Relaxed point defects in Sr2NbCu3O6 (P63/mcm)

Each is one defect in a periodic cell, named by the atoms that it adds and removes. Nearby atoms may have rearranged, and its site needn't be the most stable one. Unless it was free, the lattice is the bulk crystal's, which may come from another functional.

Sr in place of one O atom (Cu18Nb6O35Sr13, charge +3, atomic moments summing to 0.6 μB), loosely relaxed in r2SCAN:
72
Lattice="9.3078 5.3739 0 0 10.7477 0 0 0 11.4963" pbc="T T T"
Nb 3 5.394 0.016
Nb 6.123 10.777 0.058
Sr 3.042 1.859 0.207
Sr 9.253 12.599 0.217
Sr 6.029 7.228 0.337
O 8.431 6.903 0.925
O 8.293 14.839 0.964
O 1.987 3.982 1.059
O 4.736 5.222 1.053
O 2.369 7.065 1.105
O 4.97 9.382 1.137
O 7.881 10.627 1.074
O 5.371 12.347 1.085
Cu 8.641 6.957 2.738
Cu 4.751 5.157 2.845
Cu 2.345 6.161 2.815
Cu 8.392 14.804 2.768
Cu 2.017 3.71 2.867
Cu 5.678 9.674 2.871
Cu 7.955 10.547 2.876
Cu 5.389 12.283 2.889
Sr 2.958 8.932 3.008
Cu 1.638 0.985 3.077
O 4.869 5.21 4.631
O 8.653 6.917 4.556
O 2.411 6.958 4.565
O 5.102 9.315 4.635
O 1.858 10.536 4.605
O 8.471 14.641 4.565
O 2.152 3.857 4.677
O 7.963 10.568 4.682
O 5.451 12.264 4.687
Sr 6.218 7.165 5.43
Sr 0.04 7.132 5.562
Nb 0.072 10.724 5.624
Nb 3.14 5.341 5.672
Nb 6.223 10.716 5.727
Sr 3.169 12.52 5.696
Sr 6.261 14.304 5.906
Sr 0.016 3.542 6.04
Sr 3.148 8.928 6.387
O 7.644 5.489 6.659
O 0.974 1.354 6.812
O 3.923 3.867 6.799
O 1.453 5.49 6.778
O 4.129 6.74 6.766
O 6.92 9.148 6.809
O 0.728 9.204 6.84
O 7.171 12.118 6.817
O 4.552 10.857 6.87
Cu 7.584 5.563 8.457
Cu 0.931 1.263 8.628
Cu 3.76 3.878 8.6
Cu 1.445 5.601 8.59
Cu 4.13 6.6 8.575
Cu 6.76 9.173 8.631
Cu 7.122 12.087 8.633
Cu 0.61 9.34 8.656
Cu 4.572 10.991 8.666
O 7.272 5.554 10.247
O 3.707 3.85 10.414
O 1.321 5.602 10.413
O 4.062 6.713 10.387
O 7.082 12.157 10.449
O 0.937 1.398 10.461
O 6.768 9.2 10.461
O 0.762 9.31 10.493
O 4.403 10.95 10.465
Sr 3.162 8.883 10.764
Sr 9.208 9.018 11.148
Sr 6.043 3.562 11.219
Nb 8.928 5.451 11.166

Sr in place of one Cu atom (Cu17Nb6O36Sr13, charge +1), loosely relaxed in r2SCAN:
72
Lattice="9.3078 5.3739 0 0 10.7477 0 0 0 11.4963" pbc="T T T"
Nb 0.047 0.034 0.023
Nb 3.108 5.407 0.04
Nb 6.183 10.778 0.044
Sr 9.294 12.542 0.147
Sr 3.089 1.809 0.179
Sr 6.207 7.19 0.224
O 1.769 10.6 0.981
O 2.118 3.962 1.069
O 4.843 5.269 1.074
O 8.567 6.945 1.076
O 2.365 7.048 1.095
O 5.132 9.345 1.068
O 7.917 10.645 1.069
O 5.43 12.346 1.071
O 8.384 14.689 1.087
Cu 2.107 3.999 2.872
Cu 4.801 5.216 2.873
Cu 2.516 6.452 2.87
Cu 8.581 6.963 2.874
Sr 2.133 9.292 2.868
Cu 5.301 9.439 2.877
Cu 7.843 10.623 2.876
Cu 5.509 12.301 2.876
Cu 8.262 14.711 2.874
O 2.364 7.039 4.648
O 2.117 3.955 4.676
O 4.847 5.26 4.672
O 8.565 6.941 4.673
O 5.137 9.339 4.686
O 7.917 10.635 4.683
O 5.434 12.338 4.68
O 8.381 14.682 4.662
O 1.767 10.595 4.759
Sr 6.206 7.184 5.527
Sr 3.092 1.804 5.562
Sr 9.295 12.535 5.597
Nb 0.047 0.028 5.721
Nb 3.109 5.4 5.701
Nb 6.185 10.771 5.711
Sr 6.218 3.609 6.014
Sr 9.29 8.979 6.017
Sr 3.112 8.978 6.305
O 0.95 1.465 6.818
O 3.845 3.881 6.808
O 1.412 5.526 6.806
O 7.614 5.516 6.81
O 4.088 6.784 6.816
O 0.703 9.191 6.828
O 6.912 9.224 6.812
O 4.496 10.932 6.827
O 7.145 12.172 6.817
Cu 0.928 1.406 8.62
Cu 3.803 3.91 8.62
Cu 7.635 5.548 8.621
Cu 1.46 5.583 8.62
Cu 4.109 6.682 8.62
Cu 0.57 9.227 8.619
Cu 6.842 9.231 8.627
Cu 4.581 10.995 8.622
Cu 7.151 12.116 8.625
O 0.945 1.474 10.422
O 3.845 3.888 10.432
O 1.41 5.531 10.434
O 7.612 5.519 10.433
O 4.09 6.79 10.425
O 0.699 9.198 10.41
O 6.909 9.23 10.441
O 4.498 10.938 10.418
O 7.141 12.178 10.432
Sr 3.109 8.986 10.932
Sr 6.219 3.615 11.233
Sr 9.287 8.985 11.23

Sr in place of one Nb atom (Cu18Nb5O36Sr13, charge -3), loosely relaxed in r2SCAN:
72
Lattice="9.3078 5.3739 0 0 10.7477 0 0 0 11.4963" pbc="T T T"
Sr 0.005 3.612 -0.001
Sr 9.306 5.373 0.023
Sr 3.136 8.94 0.001
Nb 6.206 10.748 0.025
O 2.259 3.908 1.097
O 4.798 5.374 1.097
O 2.254 6.839 1.096
O 5.359 9.274 1.081
O 7.907 10.747 1.081
O 5.355 12.22 1.082
O 8.221 7.255 1.186
O 2.173 10.748 1.187
O 8.224 14.237 1.186
Cu 2.273 3.932 2.895
Cu 4.77 5.374 2.896
Cu 2.265 6.817 2.896
Cu 8.305 7.108 2.93
Cu 5.384 9.322 2.882
Cu 2 10.748 2.93
Cu 7.856 10.748 2.882
Cu 5.38 12.176 2.882
Cu 8.311 14.389 2.93
O 2.25 3.897 4.704
O 4.809 5.373 4.705
O 2.246 6.851 4.705
O 8.445 6.864 4.711
O 5.341 9.251 4.69
O 1.721 10.748 4.712
O 7.935 10.749 4.69
O 5.339 12.246 4.691
O 8.448 14.631 4.711
Sr 3.09 1.787 5.721
Sr 0.002 3.57 5.717
Sr 6.214 7.16 5.72
Sr 3.093 8.961 5.717
Nb 6.205 10.748 5.738
Sr 9.306 12.552 5.722
Sr 6.217 14.335 5.717
Nb 0 0.001 5.769
Nb 3.102 5.374 5.813
O 0.869 1.509 6.786
O 3.983 3.852 6.8
O 1.344 5.373 6.8
O 7.565 5.373 6.783
O 3.981 6.896 6.8
O 0.872 9.24 6.785
O 7.073 9.248 6.789
O 4.472 10.748 6.789
O 7.07 12.247 6.791
Cu 0.984 1.711 8.577
Cu 3.924 3.955 8.607
Cu 1.464 5.375 8.607
Cu 7.332 5.373 8.574
Cu 3.92 6.79 8.607
Cu 0.992 9.036 8.576
Cu 7.043 9.306 8.599
Cu 4.539 10.748 8.598
Cu 7.036 12.188 8.599
O 1.076 1.863 10.322
O 7.157 5.372 10.32
O 1.081 8.886 10.322
O 3.955 3.906 10.408
O 1.407 5.375 10.408
O 3.951 6.843 10.409
O 7.055 9.284 10.398
O 4.514 10.749 10.397
O 7.05 12.213 10.398
Sr 3.129 1.809 11.492
Nb 3.104 5.374 11.477
Sr 6.178 7.181 11.49
Sr 9.306 12.509 11.488
Sr 6.183 14.314 11.495

Sr in place of one Nb atom (Cu18Nb5O36Sr13, charge -2, atomic moments summing to 1 μB), loosely relaxed in r2SCAN:
72
Lattice="9.3078 5.3739 0 0 10.7477 0 0 0 11.4963" pbc="T T T"
Sr 0.003 3.619 0
Sr 3.135 8.937 0
Sr 0.002 10.747 0.004
Nb 6.206 10.748 0.023
Sr 6.173 14.309 0
O 2.255 3.901 1.097
O 4.803 5.376 1.097
O 2.252 6.845 1.098
O 5.356 9.273 1.083
O 7.909 10.748 1.083
O 5.353 12.22 1.084
O 8.231 7.237 1.187
O 2.153 10.751 1.19
O 8.235 14.255 1.188
Cu 2.275 3.935 2.896
Cu 4.768 5.375 2.898
Cu 2.267 6.815 2.898
Cu 8.327 7.074 2.922
Cu 5.383 9.323 2.882
Cu 1.961 10.749 2.924
Cu 7.856 10.749 2.883
Cu 5.378 12.177 2.884
Cu 8.33 14.424 2.921
O 2.25 3.897 4.704
O 4.809 5.374 4.706
O 2.247 6.851 4.706
O 8.449 6.859 4.701
O 5.346 9.261 4.69
O 1.714 10.746 4.702
O 7.924 10.749 4.69
O 5.345 12.237 4.691
O 8.452 14.635 4.701
Sr 3.105 1.794 5.716
Sr 0 3.586 5.713
Sr 6.201 7.169 5.717
Sr 3.107 8.953 5.713
Sr 9.306 12.536 5.719
Sr 6.203 14.328 5.715
Nb 3.102 5.373 5.813
Nb 9.306 5.374 5.762
Nb 6.205 10.749 5.766
O 0.866 1.502 6.782
O 3.981 3.853 6.807
O 1.346 5.373 6.807
O 7.572 5.375 6.782
O 3.98 6.894 6.808
O 0.867 9.248 6.783
O 7.076 9.242 6.797
O 4.464 10.747 6.797
O 7.074 12.254 6.799
Cu 0.979 1.692 8.567
Cu 3.924 3.955 8.613
Cu 1.465 5.374 8.613
Cu 7.35 5.374 8.567
Cu 3.92 6.79 8.614
Cu 0.98 9.051 8.566
Cu 7.039 9.311 8.605
Cu 4.546 10.746 8.605
Cu 7.032 12.182 8.606
O 1.073 1.858 10.302
O 7.163 5.37 10.303
O 1.077 8.89 10.302
O 3.954 3.906 10.414
O 1.408 5.374 10.414
O 3.95 6.844 10.414
O 7.056 9.28 10.403
O 4.511 10.745 10.404
O 7.054 12.216 10.404
Sr 3.137 1.812 11.49
Nb 3.104 5.374 11.491
Sr 0.002 7.128 11.488
Sr 6.174 7.186 11.491

Cu in place of one O atom (Cu19Nb6O35Sr12, charge +1), loosely relaxed in r2SCAN:
72
Lattice="9.3078 5.3739 0 0 10.7477 0 0 0 11.4963" pbc="T T T"
Nb 3.069 5.319 0.091
Sr 9.253 12.496 0.102
Sr 6.117 7.162 0.286
Sr 3.098 12.461 0.41
O 5.091 9.299 0.931
O 8.476 6.822 1.037
O 7.906 10.605 1.036
O 8.264 14.627 0.971
O 4.8 5.221 1.111
O 2.335 7.034 1.067
O 5.461 12.25 1.105
O 2.087 3.928 1.169
Cu 1.911 8.873 1.789
Cu 8.627 6.864 2.841
Cu 5.162 9.417 2.754
Cu 7.854 10.642 2.849
Cu 1.498 10.818 2.801
Cu 8.644 14.74 2.77
Cu 4.709 5.255 2.919
Cu 2.412 6.753 2.909
Cu 5.454 12.216 2.916
Cu 2.171 4.002 2.98
O 5.318 9.347 4.567
O 8.505 14.721 4.6
O 4.817 5.34 4.719
O 2.299 6.866 4.71
O 8.536 6.983 4.653
O 7.942 10.705 4.661
O 1.743 10.922 4.688
O 5.351 12.32 4.716
O 2.225 3.935 4.785
Sr 0.02 7.197 5.631
Sr 6.209 7.219 5.577
Nb 0.048 0.072 5.705
Sr 3.093 9.017 5.691
Nb 6.205 10.766 5.702
Sr 3.123 1.851 5.834
Sr 6.253 3.627 5.799
Sr 0.002 3.624 5.936
Nb 3.129 5.41 5.854
O 7.592 5.493 6.754
O 4.034 6.948 6.804
O 0.842 9.276 6.772
O 6.981 9.266 6.816
O 4.491 10.763 6.79
O 7.127 12.242 6.764
O 0.866 1.492 6.948
O 3.997 3.93 6.924
O 1.386 5.481 6.877
Cu 7.63 5.522 8.557
Cu 4.074 6.646 8.589
Cu 6.917 9.23 8.627
Cu 0.701 9.346 8.579
Cu 4.568 10.94 8.584
Cu 7.088 12.138 8.57
Cu 3.825 3.887 8.724
Cu 1.46 5.495 8.679
Cu 0.918 1.29 8.76
O 7.446 5.47 10.369
O 4.084 6.634 10.407
O 6.939 9.146 10.439
O 0.782 9.206 10.416
O 4.468 10.975 10.395
O 7.106 12.153 10.384
O 3.743 3.747 10.538
O 1.374 5.446 10.49
O 1.048 1.298 10.598
Sr 3.227 8.896 10.709
Sr 9.292 8.9 11.301
Sr 6.095 14.252 11.271
Nb 9.087 5.303 11.363
Nb 6.182 10.726 11.487

Cu in place of one O atom (Cu19Nb6O35Sr12, charge +3), loosely relaxed in r2SCAN:
72
Lattice="9.3078 5.3739 0 0 10.7477 0 0 0 11.4963" pbc="T T T"
Sr 3.159 8.915 0.107
Sr 6.177 7.222 0.22
Sr 9.304 12.503 0.176
Sr 6.148 14.28 0.288
O 7.96 10.562 0.942
O 2.145 3.75 0.992
O 8.636 6.906 1.011
O 5.2 12.158 1.02
O 4.762 5.388 1.138
O 2.266 6.817 1.124
O 5.332 9.294 1.133
O 8.563 14.828 1.076
Cu 0.888 2.466 1.703
Cu 2.456 3.853 2.828
Cu 8.379 6.713 2.841
Cu 7.885 10.618 2.767
Cu 5.26 12.083 2.835
Cu 4.765 5.39 2.936
Cu 2.277 6.749 2.929
Cu 5.42 9.251 2.932
Cu 8.669 14.748 2.876
Cu 1.312 11.338 3.088
O 2.398 3.796 4.638
O 8.391 6.705 4.642
O 7.931 10.731 4.579
O 5.346 12.135 4.64
O 4.88 5.352 4.723
O 2.254 6.766 4.724
O 5.401 9.132 4.723
O 1.789 10.667 4.721
O 8.568 14.531 4.658
Sr 0.042 3.509 5.542
Sr 6.243 14.23 5.64
Sr 3.152 8.87 5.72
Nb 6.256 10.688 5.725
Nb 3.155 5.297 5.791
Sr 0.021 7.054 5.816
Nb 0.047 10.632 5.793
Sr 6.243 7.101 5.871
Sr 3.162 12.472 5.858
O 0.826 1.463 6.785
O 4.058 3.826 6.843
O 1.402 5.207 6.791
O 7.623 5.219 6.818
O 7.201 9.218 6.762
O 4.531 10.643 6.797
O 3.971 6.798 6.866
O 0.894 9.183 6.882
O 7.056 12.156 6.854
Cu 6.937 9.257 8.543
Cu 0.775 1.264 8.581
Cu 4.032 4.003 8.636
Cu 7.606 5.269 8.607
Cu 1.563 5.394 8.579
Cu 4.55 10.604 8.592
Cu 3.962 6.8 8.668
Cu 0.866 9.321 8.688
Cu 7.015 12.166 8.678
O 0.896 1.408 10.414
O 7.33 5.357 10.403
O 1.429 5.528 10.394
O 6.868 9.169 10.351
O 4.442 10.631 10.4
O 4.084 3.972 10.452
O 4.012 6.93 10.491
O 0.947 9.291 10.527
O 7.059 12.274 10.513
Sr 9.221 9.078 10.8
Sr 3.222 1.86 11.085
Nb 9.067 5.337 11.151
Nb 3.141 5.451 11.441
Nb 6.178 10.715 11.459

Cu in place of one O atom (Cu19Nb6O35Sr12, charge -1), loosely relaxed in r2SCAN:
72
Lattice="9.3078 5.3739 0 0 10.7477 0 0 0 11.4963" pbc="T T T"
Nb 3.039 5.4 0.022
Nb 6.204 10.761 0.036
Sr 6.132 7.178 0.086
Nb 9.14 5.351 0.151
Sr 9.26 12.553 0.223
O 2.103 3.979 1.01
O 4.806 5.252 0.998
O 5.231 9.289 1.031
O 5.476 12.322 0.982
O 8.067 14.628 1.03
O 2.299 6.954 1.057
O 8.423 6.964 1.057
O 7.935 10.615 1.067
Cu 1.247 10.223 2.476
Cu 2.671 12.005 2.744
Cu 2.379 3.663 2.837
Cu 4.747 5.164 2.817
Cu 8.819 6.775 2.842
Cu 5.205 9.432 2.84
Cu 5.07 12.283 2.823
Cu 8.302 14.722 2.842
Cu 2.358 6.961 2.86
Cu 7.868 10.614 2.876
O 4.862 5.264 4.627
O 1.672 10.516 4.611
O 2.133 3.934 4.672
O 2.322 6.934 4.664
O 8.638 6.899 4.674
O 5.25 9.27 4.65
O 7.989 10.614 4.681
O 5.475 12.273 4.662
O 8.378 14.635 4.668
Sr 6.247 7.141 5.548
Nb 3.112 5.348 5.64
Sr 0.018 7.145 5.621
Sr 3.117 12.511 5.622
Nb 0.076 10.702 5.706
Nb 6.213 10.742 5.652
Sr 6.223 14.311 5.924
Sr 0.029 3.548 6.01
Sr 3.119 8.931 5.959
O 3.905 3.824 6.75
O 7.593 5.443 6.78
O 1.428 5.463 6.811
O 4.074 6.785 6.769
O 6.992 9.184 6.779
O 4.511 10.813 6.793
O 7.161 12.166 6.786
O 0.984 1.366 6.896
O 0.788 9.192 6.902
Cu 3.813 3.917 8.544
Cu 7.652 5.488 8.585
Cu 1.418 5.553 8.612
Cu 4.003 6.778 8.579
Cu 6.936 9.23 8.586
Cu 4.541 10.832 8.599
Cu 7.186 12.071 8.586
Cu 0.995 1.233 8.724
Cu 0.73 9.267 8.727
O 3.815 3.912 10.343
O 1.313 5.52 10.417
O 7.539 5.47 10.403
O 3.97 6.868 10.392
O 6.974 9.211 10.397
O 4.471 10.829 10.41
O 7.178 12.149 10.39
O 0.963 1.292 10.571
O 0.752 9.267 10.563
Sr 6.139 3.566 11.102
Sr 9.288 8.946 11.237
Sr 3.089 8.966 11.31
Sr 3.158 1.886 11.484

Cu in place of one O atom (Cu19Nb6O35Sr12, charge -3), loosely relaxed in r2SCAN:
72
Lattice="9.3078 5.3739 0 0 10.7477 0 0 0 11.4963" pbc="T T T"
Sr 6.066 7.111 0.042
Nb 2.961 5.258 0.111
Nb 6.132 10.675 0.105
Sr 9.24 12.489 0.071
Nb 9.054 5.327 0.178
Sr 3.045 12.436 0.182
O 4.786 5.181 1.003
O 8.108 14.527 1.049
O 2.093 3.861 1.136
O 2.225 6.779 1.055
O 8.25 6.837 1.123
O 5.243 9.233 1.067
O 7.927 10.616 1.067
O 5.428 12.215 1.076
Cu 1.609 9.895 2.047
Cu 0.172 1.109 2.685
Cu 4.072 9.55 2.719
Cu 4.802 5.117 2.807
Cu 2.394 7.769 2.787
Cu 8.591 14.702 2.835
Cu 2.509 3.071 2.92
Cu 7.962 10.709 2.86
Cu 4.7 12.413 2.88
Cu 2.564 11.489 3.274
O 2.312 6.878 4.548
O 8.683 6.905 4.537
O 5.331 9.393 4.484
O 4.919 5.317 4.598
O 2.257 3.924 4.679
O 8.029 10.746 4.654
O 5.446 12.345 4.682
O 8.527 14.686 4.674
O 1.841 10.835 4.969
Sr 6.262 7.237 5.479
Nb 3.128 5.421 5.564
Nb 6.197 10.767 5.554
Nb 0.068 0.097 5.707
Sr 0.057 7.204 5.728
Sr 0.045 3.627 5.836
Sr 3.142 8.972 5.796
Sr 6.289 14.367 5.869
Sr 3.17 1.883 6.002
O 4.095 6.887 6.72
O 7.043 9.237 6.745
O 4.036 3.995 6.833
O 1.468 5.459 6.792
O 7.588 5.545 6.756
O 4.575 10.76 6.811
O 7.168 12.232 6.781
O 0.826 9.255 6.894
O 0.827 1.572 6.975
Cu 4.022 6.731 8.532
Cu 3.858 3.904 8.63
Cu 1.419 5.405 8.602
Cu 7.571 5.476 8.57
Cu 6.993 9.232 8.574
Cu 4.577 10.761 8.62
Cu 7.141 12.09 8.58
Cu 0.741 9.307 8.703
Cu 0.828 1.339 8.774
O 3.937 6.676 10.347
O 3.739 3.694 10.422
O 1.28 5.331 10.41
O 7.454 5.364 10.383
O 6.966 9.152 10.399
O 4.423 10.758 10.426
O 7.088 12.092 10.387
O 0.742 9.241 10.536
O 0.848 1.297 10.613
Sr 3.091 8.802 11.146
Sr 6.069 14.203 11.18
Sr 9.231 8.868 11.391

Cu in place of one O atom (Cu19Nb6O35Sr12, charge +2, atomic moments summing to 0.7 μB), loosely relaxed in r2SCAN:
72
Lattice="9.3078 5.3739 0 0 10.7477 0 0 0 11.4963" pbc="T T T"
Nb 3.066 5.345 0.087
Sr 9.241 12.523 0.092
Sr 6.098 7.206 0.345
Sr 3.099 12.519 0.361
O 8.516 6.809 1.013
O 5.065 9.352 0.96
O 7.878 10.633 1.022
O 8.333 14.722 0.964
O 4.789 5.251 1.125
O 2.322 7.078 1.087
O 5.436 12.264 1.097
O 2.083 3.952 1.166
Cu 1.846 8.796 1.979
Cu 8.649 6.866 2.822
Cu 5.108 9.446 2.779
Cu 7.855 10.64 2.836
Cu 8.685 14.764 2.757
Cu 4.718 5.236 2.928
Cu 2.437 6.685 2.918
Cu 1.459 10.841 2.895
Cu 5.449 12.234 2.902
Cu 2.174 3.99 2.976
O 8.577 6.946 4.626
O 5.292 9.337 4.58
O 7.942 10.671 4.647
O 8.526 14.7 4.574
O 4.826 5.295 4.722
O 2.338 6.838 4.72
O 1.793 10.829 4.721
O 5.384 12.296 4.701
O 2.237 3.918 4.779
Sr 6.214 7.2 5.517
Sr 0.037 7.164 5.597
Nb 0.052 0.048 5.733
Nb 6.216 10.743 5.712
Sr 3.152 1.831 5.784
Sr 3.123 8.966 5.79
Sr 6.265 14.338 5.799
Sr 0.011 3.609 5.918
Nb 3.147 5.374 5.878
O 7.595 5.479 6.715
O 4.084 6.89 6.826
O 0.821 9.245 6.783
O 6.984 9.223 6.802
O 4.507 10.768 6.799
O 7.152 12.208 6.763
O 0.888 1.471 6.908
O 4.009 3.882 6.925
O 1.395 5.459 6.876
Cu 7.596 5.535 8.513
Cu 4.099 6.649 8.617
Cu 6.888 9.208 8.615
Cu 0.686 9.351 8.586
Cu 4.562 10.946 8.589
Cu 7.086 12.137 8.571
Cu 0.922 1.297 8.714
Cu 3.832 3.879 8.725
Cu 1.47 5.502 8.679
O 7.354 5.507 10.316
O 4.086 6.669 10.434
O 0.786 9.246 10.424
O 6.903 9.156 10.437
O 4.433 10.985 10.396
O 7.089 12.2 10.386
O 3.756 3.781 10.542
O 1.374 5.483 10.495
O 1.026 1.342 10.552
Sr 3.211 8.901 10.768
Nb 9.023 5.366 11.213
Sr 6.087 3.532 11.327
Sr 9.277 8.951 11.304
Nb 6.167 10.755 11.447

Cu in place of one O atom (Cu19Nb6O35Sr12, charge -2, atomic moments summing to 0.8 μB), loosely relaxed in r2SCAN:
72
Lattice="9.3078 5.3739 0 0 10.7477 0 0 0 11.4963" pbc="T T T"
Sr 9.251 12.481 0.045
Nb 2.978 5.275 0.073
Nb 9.052 5.345 0.113
Sr 6.079 7.11 0.07
Nb 6.145 10.649 0.086
Sr 3.068 12.455 0.191
O 4.788 5.203 1.002
O 2.23 6.767 1.048
O 8.172 14.534 1.044
O 2.108 3.854 1.112
O 8.278 6.837 1.106
O 5.261 9.23 1.079
O 7.923 10.629 1.064
O 5.395 12.214 1.099
Cu 1.65 9.928 2.109
Cu 0.304 1.205 2.612
Cu 4.079 9.548 2.725
Cu 4.805 5.208 2.799
Cu 2.38 7.749 2.781
Cu 8.609 14.708 2.825
Cu 2.222 3.21 2.921
Cu 7.912 10.703 2.861
Cu 5.028 12.219 2.919
Cu 2.646 11.588 3.267
O 2.287 6.826 4.527
O 8.685 6.879 4.502
O 5.322 9.383 4.485
O 4.901 5.323 4.589
O 2.296 3.828 4.724
O 7.969 10.754 4.657
O 5.288 12.318 4.743
O 8.544 14.689 4.651
O 1.865 10.91 4.96
Sr 6.261 7.21 5.461
Nb 3.124 5.41 5.579
Nb 6.163 10.721 5.609
Nb 0.077 0.107 5.693
Sr 0.035 7.202 5.733
Sr 0.03 3.609 5.788
Sr 3.104 8.971 5.759
Sr 6.276 14.368 5.826
Sr 3.147 1.867 6.178
O 4.063 6.888 6.7
O 7.024 9.222 6.738
O 4.059 4.018 6.848
O 1.444 5.436 6.764
O 7.591 5.529 6.75
O 7.112 12.231 6.767
O 0.839 9.256 6.874
O 4.551 10.69 6.851
O 0.775 1.577 6.987
Cu 4.011 6.725 8.516
Cu 3.902 3.946 8.646
Cu 1.426 5.387 8.576
Cu 7.593 5.468 8.567
Cu 6.971 9.219 8.568
Cu 7.071 12.108 8.574
Cu 0.768 9.32 8.688
Cu 4.575 10.73 8.656
Cu 0.792 1.33 8.782
O 3.953 6.682 10.335
O 3.77 3.697 10.43
O 1.298 5.33 10.389
O 7.457 5.359 10.388
O 6.957 9.157 10.397
O 7.065 12.095 10.389
O 0.762 9.254 10.527
O 4.419 10.757 10.46
O 0.885 1.311 10.618
Sr 3.098 8.796 11.158
Sr 6.078 14.21 11.225
Sr 9.237 8.88 11.387

Cu in place of one O atom (Cu19Nb6O35Sr12, charge -4, atomic moments summing to 0.8 μB), loosely relaxed in r2SCAN:
72
Lattice="9.3078 5.3739 0 0 10.7477 0 0 0 11.4963" pbc="T T T"
Sr 6.096 7.105 0.021
Sr 9.238 12.482 0.048
Nb 2.965 5.262 0.111
Nb 6.127 10.673 0.112
Nb 9.081 5.317 0.242
Sr 3.023 12.426 0.172
O 4.788 5.193 1.007
O 8.118 14.451 1.046
O 2.094 3.862 1.13
O 2.223 6.771 1.064
O 8.255 6.924 1.11
O 5.24 9.233 1.068
O 7.922 10.611 1.064
O 5.425 12.209 1.085
Cu 1.618 9.9 2.071
Cu 0.105 1.054 2.709
Cu 4.064 9.562 2.711
Cu 4.802 5.113 2.811
Cu 2.41 7.773 2.787
Cu 8.604 14.686 2.828
Cu 2.548 3.106 2.919
Cu 7.963 10.709 2.856
Cu 4.668 12.433 2.886
Cu 2.536 11.522 3.278
O 2.312 6.868 4.548
O 5.345 9.383 4.498
O 4.923 5.318 4.603
O 8.647 6.928 4.555
O 2.254 3.923 4.694
O 8.035 10.74 4.65
O 5.459 12.342 4.686
O 8.51 14.673 4.678
O 1.86 10.852 4.997
Sr 6.266 7.233 5.502
Nb 3.132 5.421 5.567
Nb 6.204 10.768 5.552
Nb 0.065 0.094 5.686
Sr 0.058 7.206 5.715
Sr 0.047 3.625 5.847
Sr 3.145 8.977 5.78
Sr 6.294 14.364 5.878
Sr 3.175 1.888 6.011
O 4.087 6.892 6.724
O 7.052 9.237 6.745
O 4.042 3.999 6.84
O 1.467 5.468 6.791
O 7.595 5.536 6.751
O 4.58 10.757 6.808
O 7.179 12.229 6.783
O 0.824 9.252 6.864
O 0.818 1.574 6.957
Cu 4.015 6.734 8.535
Cu 3.872 3.906 8.638
Cu 1.424 5.409 8.599
Cu 7.591 5.453 8.575
Cu 7.001 9.237 8.571
Cu 4.581 10.76 8.619
Cu 7.144 12.09 8.582
Cu 0.708 9.278 8.68
Cu 0.787 1.359 8.763
O 3.929 6.684 10.348
O 3.754 3.696 10.428
O 1.293 5.328 10.404
O 7.447 5.364 10.382
O 6.961 9.165 10.391
O 4.42 10.757 10.422
O 7.076 12.089 10.386
O 0.741 9.185 10.501
O 0.856 1.329 10.589
Sr 3.064 8.816 11.141
Sr 6.094 14.216 11.188
Sr 9.228 8.85 11.377

Cu in place of one Sr atom (Cu19Nb6O36Sr11, charge -1), loosely relaxed in r2SCAN:
72
Lattice="9.3078 5.3739 0 0 10.7477 0 0 0 11.4963" pbc="T T T"
Sr 2.956 1.88 0.153
Sr 0.003 6.988 0.154
Sr 6.363 7.248 0.152
O 1.991 4.05 1.01
O 4.88 5.349 1.037
O 8.723 6.996 1.012
O 7.911 10.441 1.01
O 5.344 12.299 1.036
O 8.403 14.595 1.036
O 2.352 6.932 1.103
O 5.239 9.313 1.102
O 1.733 10.624 1.104
Cu 0.001 3.582 1.273
Cu 2.096 4.074 2.824
Cu 4.764 5.291 2.835
Cu 8.687 6.9 2.825
Cu 7.842 10.523 2.824
Cu 5.445 12.228 2.834
Cu 8.417 14.726 2.834
Cu 2.421 6.943 2.909
Cu 5.197 9.379 2.908
Cu 1.7 10.553 2.91
O 2.232 3.942 4.628
O 8.506 6.848 4.63
O 7.886 10.709 4.628
O 4.803 5.269 4.652
O 2.362 6.949 4.72
O 5.214 9.32 4.719
O 1.735 10.604 4.721
O 5.447 12.273 4.651
O 8.37 14.704 4.651
Sr 0.003 7.18 5.496
Sr 6.196 7.16 5.494
Sr 3.115 12.533 5.495
Sr 0.003 3.584 5.714
Nb 3.118 5.372 5.783
Nb 6.202 10.763 5.781
Nb 9.3 16.111 5.784
Sr 6.207 3.584 5.888
Sr 3.103 8.958 6.016
O 0.939 1.518 6.707
O 1.322 5.429 6.705
O 7.051 9.179 6.705
O 3.888 3.825 6.824
O 7.573 5.471 6.822
O 4.088 6.8 6.826
O 0.743 9.186 6.828
O 4.483 10.887 6.828
O 7.158 12.203 6.823
Cu 0.992 1.256 8.498
Cu 1.519 5.6 8.497
Cu 6.808 9.262 8.498
Cu 3.834 3.886 8.649
Cu 7.659 5.49 8.646
Cu 4.103 6.764 8.644
Cu 0.708 9.18 8.647
Cu 4.5 10.921 8.646
Cu 7.129 12.118 8.647
O 1.055 1.132 10.278
O 1.597 5.709 10.278
O 6.667 9.27 10.278
O 3.896 3.851 10.464
O 7.602 5.454 10.461
O 4.161 6.876 10.451
O 0.775 9.076 10.454
O 4.378 10.912 10.453
O 7.135 12.192 10.462
Sr 3.105 8.957 11.297
Sr 6.211 3.585 11.362
Nb 3.113 5.445 11.458
Nb 0.063 10.704 11.459
Nb 6.142 10.719 11.456
